Relaxed structures from a DFT study of Sc on W's site in free-standing monolayer 2H-WSe2

They can include metastable forms and reference structures, such as a clean host or a free molecule. Learned potentials proposed many of the starting structures, and made any amorphous part.

A slab (ScSe72W35, net moment 3 μB), relaxed in HSE06:
108
Lattice="19.7233 0 0 -9.8616 17.0809 0 0 0 19" pbc="T T F"
Se 6.58 1.898 7.838
Se 9.862 1.9 7.836
Se 13.144 1.898 7.838
Se 0 2.02 7.825
Se 4.934 4.748 7.838
Se 8.219 4.745 7.839
Se 11.504 4.745 7.839
Se 14.789 4.748 7.838
Se -1.655 4.807 7.818
Se 1.655 4.807 7.818
Se -3.291 7.605 7.835
Se 0 7.613 7.837
Se 3.292 7.605 7.835
Se 6.577 7.59 7.836
Se 9.862 7.59 7.839
Se 13.147 7.59 7.836
Se -4.92 10.427 7.835
Se -1.639 10.44 7.833
Se 1.639 10.44 7.833
Se 4.92 10.427 7.835
Se 8.216 10.433 7.838
Se 11.507 10.433 7.838
Se -6.525 13.244 7.819
Se 6.525 13.244 7.819
Se -3.268 13.273 7.838
Se 0 13.28 7.833
Se 3.268 13.273 7.838
Se -8.111 16.07 7.825
Se -4.87 16.109 7.819
Se -1.629 16.128 7.835
Se 1.629 16.128 7.835
Se 4.87 16.109 7.819
Se 8.111 16.071 7.825
Se 3.277 1.891 7.865
Se 16.447 1.891 7.865
Se 9.862 13.298 7.865
Sc 0 0 9.5
W 9.862 0.003 9.5
W 8.222 2.846 9.5
W 11.502 2.846 9.5
W 4.939 2.851 9.5
W 14.785 2.851 9.5
W -1.653 2.958 9.5
W 1.653 2.958 9.5
W -3.294 5.716 9.5
W 0 5.72 9.5
W 3.294 5.716 9.5
W 6.575 5.696 9.5
W 9.862 5.693 9.5
W 13.148 5.696 9.5
W 4.933 8.538 9.5
W 8.216 8.538 9.5
W 11.508 8.538 9.5
W 14.79 8.538 9.5
W -1.646 8.552 9.5
W 1.646 8.552 9.5
W -6.558 11.37 9.5
W -3.278 11.378 9.5
W 0 11.387 9.5
W 3.278 11.378 9.5
W 6.558 11.37 9.5
W 9.862 11.378 9.5
W -8.126 14.169 9.5
W -4.907 14.22 9.5
W -1.631 14.23 9.5
W 1.631 14.23 9.5
W 4.907 14.22 9.5
W 8.126 14.169 9.5
W -6.472 17.033 9.5
W 6.472 17.033 9.5
W -3.264 17.075 9.5
W 3.264 17.075 9.5
Se 3.276 1.891 11.135
Se 16.447 1.891 11.135
Se 9.862 13.298 11.135
Se 6.58 1.899 11.162
Se 9.862 1.9 11.164
Se 13.144 1.898 11.162
Se 0 2.02 11.175
Se 4.934 4.748 11.162
Se 8.219 4.745 11.161
Se 11.504 4.745 11.161
Se 14.789 4.748 11.162
Se -1.655 4.807 11.181
Se 1.655 4.807 11.181
Se -3.291 7.605 11.165
Se 0 7.613 11.162
Se 3.292 7.605 11.165
Se 6.576 7.59 11.164
Se 9.862 7.59 11.161
Se 13.147 7.59 11.164
Se -4.92 10.427 11.165
Se -1.639 10.44 11.167
Se 1.639 10.44 11.167
Se 4.92 10.427 11.165
Se 8.216 10.433 11.162
Se 11.507 10.433 11.162
Se -6.525 13.244 11.182
Se 6.525 13.244 11.181
Se -3.268 13.273 11.163
Se 0 13.28 11.167
Se 3.268 13.273 11.163
Se -8.112 16.071 11.175
Se -4.87 16.11 11.182
Se -1.629 16.128 11.165
Se 1.629 16.128 11.165
Se 4.87 16.109 11.182
Se 8.112 16.071 11.175

A slab (ScSe72W35, charge -1, net moment 2 μB), relaxed in HSE06:
108
Lattice="19.7233 0 0 -9.8616 17.0809 0 0 0 19" pbc="T T F"
Se 6.576 1.896 7.838
Se 9.862 1.897 7.837
Se 13.148 1.896 7.837
Se 0.001 2.021 7.833
Se 4.93 4.744 7.84
Se 8.218 4.743 7.84
Se 11.506 4.743 7.84
Se 14.794 4.745 7.839
Se -1.652 4.813 7.817
Se 1.654 4.813 7.817
Se -3.292 7.609 7.836
Se 0 7.618 7.837
Se 3.293 7.609 7.836
Se 6.575 7.589 7.838
Se 9.862 7.587 7.837
Se 13.149 7.59 7.838
Se -4.923 10.433 7.832
Se -1.641 10.443 7.835
Se 1.641 10.443 7.834
Se 4.923 10.432 7.832
Se 8.215 10.43 7.841
Se 11.509 10.43 7.841
Se -6.554 13.26 7.841
Se -3.274 13.274 7.836
Se 0 13.281 7.833
Se 3.275 13.273 7.835
Se 6.555 13.259 7.84
Se 9.862 13.27 7.834
Se -8.12 16.08 7.818
Se -4.873 16.109 7.82
Se -1.631 16.126 7.837
Se 1.631 16.125 7.836
Se 4.874 16.109 7.819
Se 8.121 16.08 7.817
Se 3.268 1.884 7.872
Se 16.456 1.884 7.87
W 9.862 -0.001 9.499
W 4.936 2.846 9.5
W 8.22 2.843 9.5
W 11.504 2.843 9.499
W 14.788 2.846 9.499
W -1.649 2.967 9.5
W 1.65 2.967 9.5
W -3.292 5.72 9.499
W 0.001 5.728 9.5
W 3.293 5.72 9.5
W 6.573 5.694 9.5
W 9.862 5.692 9.499
W 13.151 5.694 9.499
W -4.932 8.545 9.499
W 4.933 8.545 9.499
W 8.219 8.532 9.499
W 11.505 8.532 9.499
W -1.646 8.555 9.499
W 1.647 8.555 9.5
W -6.555 11.367 9.5
W -3.282 11.38 9.5
W 0 11.389 9.499
W 3.282 11.38 9.499
W 6.556 11.367 9.499
W 9.862 11.38 9.5
W -4.904 14.226 9.5
W -1.634 14.226 9.499
W 1.635 14.226 9.499
W 4.904 14.225 9.499
W 8.209 14.177 9.499
W 11.515 14.177 9.5
W -6.487 17.015 9.501
W 6.489 17.015 9.499
W -3.265 17.075 9.5
W 3.266 17.075 9.499
Sc 9.862 17.051 9.5
Se 3.268 1.884 11.129
Se 16.455 1.884 11.128
Se 6.577 1.896 11.162
Se 9.862 1.897 11.161
Se 13.148 1.896 11.161
Se 0 2.022 11.168
Se 4.931 4.745 11.16
Se 8.218 4.743 11.159
Se 11.506 4.743 11.158
Se 14.794 4.745 11.159
Se -1.653 4.813 11.182
Se 1.653 4.813 11.183
Se -3.292 7.609 11.163
Se 0 7.618 11.162
Se 3.293 7.61 11.163
Se 6.575 7.589 11.161
Se 9.862 7.587 11.162
Se 13.149 7.589 11.161
Se -4.922 10.432 11.167
Se -1.64 10.443 11.164
Se 1.641 10.443 11.164
Se 4.923 10.433 11.167
Se 8.215 10.43 11.158
Se 11.509 10.43 11.158
Se -6.554 13.259 11.159
Se -3.274 13.273 11.163
Se 0.001 13.281 11.165
Se 3.275 13.274 11.162
Se 6.555 13.259 11.158
Se 9.862 13.27 11.165
Se -8.12 16.08 11.183
Se -4.873 16.109 11.18
Se -1.63 16.125 11.162
Se 1.631 16.125 11.162
Se 4.874 16.109 11.179
Se 8.12 16.08 11.182

A slab (ScSe72W35, charge +1, net moment 2 μB), relaxed in rev-vdW-DF2:
108
Lattice="19.8263 0 0 -9.9132 17.1701 0 0 0 19" pbc="T T F"
Se 3.303 1.903 7.832
Se 6.617 1.911 7.818
Se 9.914 1.911 7.812
Se 13.217 1.91 7.818
Se 16.549 1.892 7.845
Se 0.001 2.031 7.827
Se -1.665 4.844 7.796
Se 1.669 4.833 7.806
Se 4.963 4.775 7.817
Se 8.264 4.771 7.817
Se 11.566 4.769 7.82
Se 14.868 4.769 7.818
Se -3.31 7.648 7.816
Se 3.31 7.648 7.812
Se 6.612 7.629 7.815
Se 9.914 7.628 7.817
Se 13.216 7.629 7.812
Se 0.002 7.656 7.816
Se -4.947 10.482 7.813
Se -1.649 10.497 7.811
Se 1.647 10.496 7.812
Se 4.945 10.479 7.812
Se 8.26 10.485 7.817
Se 11.566 10.484 7.818
Se -6.567 13.314 7.806
Se -3.287 13.345 7.816
Se -0.002 13.35 7.811
Se 3.284 13.341 7.816
Se 6.562 13.308 7.806
Se 9.916 13.358 7.831
Se -8.156 16.156 7.804
Se -4.9 16.2 7.806
Se -1.638 16.213 7.813
Se 1.635 16.213 7.817
Se 4.886 16.19 7.796
Se 8.155 16.154 7.827
W 9.91 0.007 9.5
W 13.196 0 9.5
W 4.961 2.865 9.5
W 8.269 2.862 9.5
W 11.563 2.857 9.5
W 14.877 2.858 9.5
W -1.649 2.984 9.5
W 1.674 2.955 9.5
W -3.315 5.742 9.5
W 6.612 5.726 9.5
W 9.913 5.723 9.5
W 13.221 5.727 9.5
W -0.002 5.753 9.5
W 3.318 5.751 9.5
W -1.653 8.601 9.5
W 1.657 8.598 9.5
W 4.959 8.584 9.5
W 8.26 8.581 9.5
W 11.569 8.578 9.5
W 14.862 8.584 9.5
W -6.594 11.425 9.5
W -3.296 11.438 9.5
W -0.001 11.448 9.5
W 3.296 11.436 9.5
W 6.592 11.421 9.5
W 9.913 11.441 9.5
W -8.195 14.246 9.5
W 8.191 14.242 9.5
W -4.935 14.296 9.5
W -1.64 14.305 9.5
W 1.638 14.302 9.5
W 4.93 14.295 9.5
Sc -9.878 17.15 9.499
W -6.522 17.145 9.5
W 6.504 17.106 9.5
W -3.278 17.168 9.5
Se 3.303 1.904 11.169
Se 6.617 1.911 11.182
Se 9.914 1.911 11.188
Se 13.217 1.91 11.182
Se 16.549 1.892 11.155
Se 0.001 2.03 11.172
Se -1.665 4.844 11.204
Se 1.669 4.833 11.194
Se 4.963 4.775 11.183
Se 8.264 4.77 11.183
Se 11.566 4.769 11.18
Se 14.867 4.769 11.182
Se -3.31 7.648 11.183
Se 3.31 7.648 11.188
Se 6.612 7.629 11.185
Se 9.914 7.628 11.183
Se 13.216 7.629 11.188
Se 0.002 7.656 11.184
Se -4.947 10.482 11.186
Se -1.649 10.497 11.189
Se 1.647 10.496 11.187
Se 4.945 10.48 11.188
Se 8.26 10.485 11.183
Se 11.567 10.484 11.181
Se -6.567 13.314 11.194
Se -3.287 13.345 11.183
Se -0.002 13.349 11.189
Se 3.284 13.341 11.184
Se 6.562 13.308 11.194
Se 9.916 13.358 11.169
Se -8.156 16.156 11.195
Se -4.9 16.2 11.194
Se -1.638 16.213 11.186
Se 1.635 16.213 11.183
Se 4.886 16.19 11.204
Se 8.156 16.154 11.173

A slab (ScSe72W35, net moment 3 μB), relaxed in rev-vdW-DF2:
108
Lattice="19.8263 0 0 -9.9132 17.1701 0 0 0 19" pbc="T T F"
Se 3.293 1.901 7.839
Se 6.613 1.909 7.818
Se 9.914 1.909 7.815
Se 13.214 1.908 7.819
Se 16.533 1.901 7.84
Se 0.001 2.015 7.809
Se -1.663 4.823 7.803
Se 1.663 4.824 7.803
Se 4.959 4.772 7.818
Se 8.262 4.77 7.818
Se 11.565 4.77 7.819
Se 14.867 4.772 7.818
Se -3.308 7.644 7.814
Se 0 7.649 7.817
Se 3.308 7.644 7.815
Se 6.61 7.63 7.815
Se 9.913 7.63 7.818
Se 13.216 7.63 7.814
Se -4.947 10.483 7.814
Se -1.648 10.495 7.812
Se 1.649 10.495 7.813
Se 4.947 10.483 7.815
Se 8.26 10.489 7.819
Se 11.566 10.49 7.818
Se -6.567 13.318 7.803
Se -3.288 13.345 7.817
Se 0.001 13.35 7.812
Se 3.288 13.345 7.818
Se 6.567 13.318 7.804
Se 9.913 13.368 7.84
Se -8.167 16.162 7.808
Se -4.904 16.198 7.802
Se -1.639 16.212 7.814
Se 1.639 16.212 7.815
Se 4.904 16.198 7.804
Se 8.166 16.162 7.809
Sc 0.001 -0.001 9.502
W 9.913 0.003 9.499
W 4.96 2.863 9.499
W 8.265 2.86 9.499
W 11.562 2.86 9.499
W 14.867 2.863 9.5
W -1.661 2.953 9.501
W 1.662 2.954 9.501
W -3.312 5.745 9.499
W 0 5.747 9.5
W 3.312 5.744 9.5
W 6.609 5.727 9.499
W 9.913 5.723 9.499
W 13.217 5.727 9.499
W -1.654 8.597 9.499
W 1.654 8.596 9.499
W 4.959 8.583 9.499
W 8.258 8.583 9.499
W 11.568 8.583 9.499
W 14.868 8.584 9.499
W -6.593 11.43 9.499
W -3.295 11.438 9.498
W 0 11.447 9.499
W 3.295 11.439 9.5
W 6.594 11.429 9.5
W 9.913 11.443 9.5
W -8.185 14.254 9.5
W -4.936 14.297 9.499
W -1.64 14.304 9.499
W 1.641 14.304 9.5
W 4.936 14.297 9.501
W 8.186 14.254 9.502
W -6.524 17.131 9.5
W 6.524 17.132 9.502
W -3.282 17.165 9.499
W 3.282 17.166 9.501
Se 3.294 1.901 11.161
Se 6.613 1.909 11.18
Se 9.913 1.909 11.183
Se 13.214 1.909 11.181
Se 16.533 1.902 11.162
Se 0.001 2.016 11.193
Se -1.663 4.824 11.197
Se 1.663 4.824 11.197
Se 4.959 4.772 11.181
Se 8.262 4.77 11.179
Se 11.565 4.77 11.179
Se 14.867 4.773 11.181
Se -3.308 7.645 11.183
Se 3.308 7.644 11.184
Se 6.61 7.63 11.184
Se 9.913 7.63 11.18
Se 13.216 7.63 11.183
Se 0 7.65 11.181
Se -4.946 10.483 11.183
Se -1.648 10.495 11.185
Se 1.648 10.495 11.186
Se 4.946 10.482 11.185
Se 8.26 10.489 11.181
Se 11.567 10.489 11.18
Se -6.566 13.317 11.196
Se -3.288 13.344 11.181
Se 0 13.349 11.186
Se 3.287 13.345 11.183
Se 6.566 13.317 11.197
Se 9.913 13.367 11.162
Se -8.165 16.161 11.194
Se -4.903 16.198 11.197
Se -1.639 16.212 11.183
Se 1.638 16.212 11.184
Se 4.903 16.198 11.198
Se 8.167 16.161 11.194

A slab (ScSe72W35, charge -1, net moment 2 μB), relaxed in rev-vdW-DF2:
108
Lattice="19.8263 0 0 -9.9132 17.1701 0 0 0 19" pbc="T T F"
Se 3.284 1.897 7.847
Se 6.61 1.906 7.818
Se 9.913 1.907 7.818
Se 13.216 1.906 7.818
Se 16.541 1.897 7.845
Se 0.001 2.024 7.815
Se -1.661 4.831 7.8
Se 1.662 4.832 7.799
Se 4.955 4.768 7.821
Se 8.26 4.768 7.821
Se 11.566 4.768 7.821
Se 14.871 4.769 7.821
Se -3.308 7.647 7.816
Se 3.308 7.647 7.816
Se 6.609 7.63 7.819
Se 9.913 7.628 7.818
Se 13.217 7.63 7.818
Se 0 7.654 7.818
Se -4.948 10.487 7.812
Se -1.649 10.497 7.815
Se 1.649 10.497 7.815
Se 4.948 10.487 7.813
Se 8.258 10.487 7.821
Se 11.568 10.487 7.821
Se -6.585 13.329 7.821
Se -3.291 13.344 7.816
Se 0 13.35 7.814
Se 3.29 13.344 7.815
Se 6.586 13.329 7.821
Se 9.913 13.345 7.816
Se -8.173 16.169 7.805
Se -4.904 16.197 7.803
Se -1.64 16.21 7.817
Se 1.64 16.21 7.816
Se 4.905 16.197 7.804
Se 8.174 16.169 7.805
W 4.959 2.858 9.5
W 8.262 2.858 9.5
W 11.565 2.858 9.5
W 14.867 2.858 9.5
W -1.662 2.969 9.5
W 1.66 2.971 9.5
W -3.308 5.749 9.5
W 3.308 5.749 9.5
W 6.607 5.724 9.5
W 9.913 5.722 9.5
W 13.219 5.724 9.5
W 0 5.752 9.5
W -4.957 8.589 9.5
W -1.655 8.599 9.5
W 1.655 8.599 9.5
W 4.957 8.589 9.5
W 8.261 8.579 9.5
W 11.565 8.58 9.5
W -6.589 11.426 9.5
W -3.298 11.44 9.5
W 0 11.448 9.5
W 3.298 11.44 9.5
W 6.59 11.426 9.5
W 9.913 11.443 9.5
W -4.929 14.3 9.5
W -1.643 14.301 9.5
W 1.643 14.301 9.499
W 4.929 14.299 9.499
W 8.245 14.26 9.5
W 11.582 14.258 9.5
W -6.534 17.112 9.5
W 6.536 17.114 9.5
W -3.283 17.165 9.5
W 0 17.168 9.5
W 3.283 17.165 9.499
Sc 9.915 17.16 9.5
Se 3.284 1.897 11.153
Se 6.61 1.906 11.181
Se 9.913 1.907 11.181
Se 13.216 1.906 11.181
Se 16.541 1.897 11.154
Se 0 2.024 11.185
Se -1.661 4.831 11.2
Se 1.662 4.832 11.201
Se 4.955 4.769 11.179
Se 8.26 4.768 11.179
Se 11.566 4.768 11.179
Se 14.871 4.769 11.178
Se -3.308 7.647 11.184
Se 3.308 7.648 11.184
Se 6.609 7.63 11.181
Se 9.913 7.628 11.181
Se 13.217 7.63 11.181
Se 0 7.654 11.181
Se -4.948 10.487 11.187
Se -1.649 10.497 11.184
Se 1.649 10.497 11.185
Se 4.948 10.487 11.187
Se 8.258 10.487 11.179
Se 11.568 10.487 11.178
Se -6.585 13.329 11.179
Se -3.29 13.344 11.184
Se 0 13.35 11.185
Se 3.291 13.344 11.184
Se 6.585 13.329 11.178
Se 9.913 13.345 11.184
Se -8.173 16.168 11.195
Se -4.904 16.197 11.197
Se -1.64 16.21 11.182
Se 1.64 16.21 11.182
Se 4.905 16.197 11.195
Se 8.174 16.169 11.195

A slab (ScSe72W35, charge -2, net moment 1 μB), relaxed in rev-vdW-DF2:
108
Lattice="19.8263 0 0 -9.9132 17.1701 0 0 0 19" pbc="T T F"
Se 3.294 1.901 7.834
Se 6.609 1.906 7.821
Se 9.914 1.906 7.82
Se 13.219 1.905 7.821
Se 16.537 1.899 7.836
Se 0.002 2.011 7.812
Se -1.66 4.816 7.81
Se 1.661 4.816 7.811
Se 4.955 4.77 7.821
Se 8.26 4.769 7.82
Se 11.567 4.769 7.82
Se 14.873 4.769 7.821
Se -3.304 7.645 7.814
Se 3.305 7.645 7.814
Se 6.608 7.632 7.82
Se 9.913 7.632 7.82
Se 13.219 7.631 7.819
Se 0.001 7.65 7.815
Se -4.945 10.486 7.814
Se -1.648 10.495 7.814
Se 1.648 10.495 7.814
Se 4.945 10.486 7.814
Se 8.259 10.494 7.821
Se 11.567 10.494 7.821
Se -6.573 13.325 7.811
Se -3.288 13.345 7.815
Se 0 13.349 7.814
Se 3.288 13.344 7.815
Se 6.574 13.324 7.811
Se 9.914 13.367 7.834
Se -8.171 16.164 7.808
Se -4.913 16.2 7.811
Se -1.64 16.21 7.814
Se 1.641 16.209 7.814
Se 4.912 16.199 7.81
Se 8.171 16.162 7.81
W -1.66 2.937 9.5
W 1.665 2.935 9.5
W 4.955 2.861 9.5
W 8.262 2.86 9.499
W 11.566 2.86 9.499
W 14.874 2.86 9.499
W -3.307 5.75 9.499
W 6.608 5.725 9.499
W 9.914 5.723 9.499
W 13.22 5.724 9.499
W 0 5.755 9.499
W 3.308 5.751 9.5
W -4.952 8.587 9.499
W -1.651 8.597 9.499
W 1.653 8.597 9.499
W 4.952 8.588 9.499
W 8.26 8.585 9.499
W 11.568 8.585 9.499
W -6.587 11.43 9.499
W -3.294 11.441 9.499
W 0 11.447 9.499
W 3.294 11.441 9.499
W 6.587 11.429 9.499
W 9.914 11.449 9.499
W -8.203 14.262 9.5
W -4.929 14.293 9.499
W -1.642 14.302 9.499
W 1.642 14.302 9.499
W 4.929 14.292 9.499
W 8.204 14.261 9.5
W -6.54 17.144 9.5
W 6.54 17.139 9.5
Sc -9.91 17.166 9.5
W -3.279 17.159 9.499
W 0 17.165 9.499
W 3.28 17.16 9.499
Se 3.294 1.901 11.165
Se 6.609 1.905 11.177
Se 9.914 1.906 11.178
Se 13.219 1.905 11.177
Se 16.537 1.899 11.163
Se 0.002 2.011 11.188
Se -1.66 4.817 11.189
Se 1.661 4.816 11.188
Se 4.955 4.77 11.178
Se 8.261 4.769 11.178
Se 11.567 4.769 11.177
Se 14.873 4.769 11.177
Se -3.304 7.645 11.183
Se 3.305 7.645 11.184
Se 6.608 7.632 11.179
Se 9.914 7.632 11.178
Se 13.219 7.631 11.178
Se 0 7.651 11.183
Se -4.944 10.486 11.184
Se -1.647 10.495 11.183
Se 1.648 10.495 11.183
Se 4.945 10.486 11.184
Se 8.259 10.494 11.178
Se 11.568 10.493 11.177
Se -6.573 13.324 11.188
Se -3.287 13.345 11.182
Se 0 13.349 11.183
Se 3.288 13.344 11.183
Se 6.573 13.323 11.188
Se 9.914 13.367 11.165
Se -8.17 16.164 11.192
Se -4.912 16.2 11.188
Se -1.64 16.209 11.184
Se 1.64 16.209 11.183
Se 4.912 16.199 11.189
Se 8.171 16.162 11.19
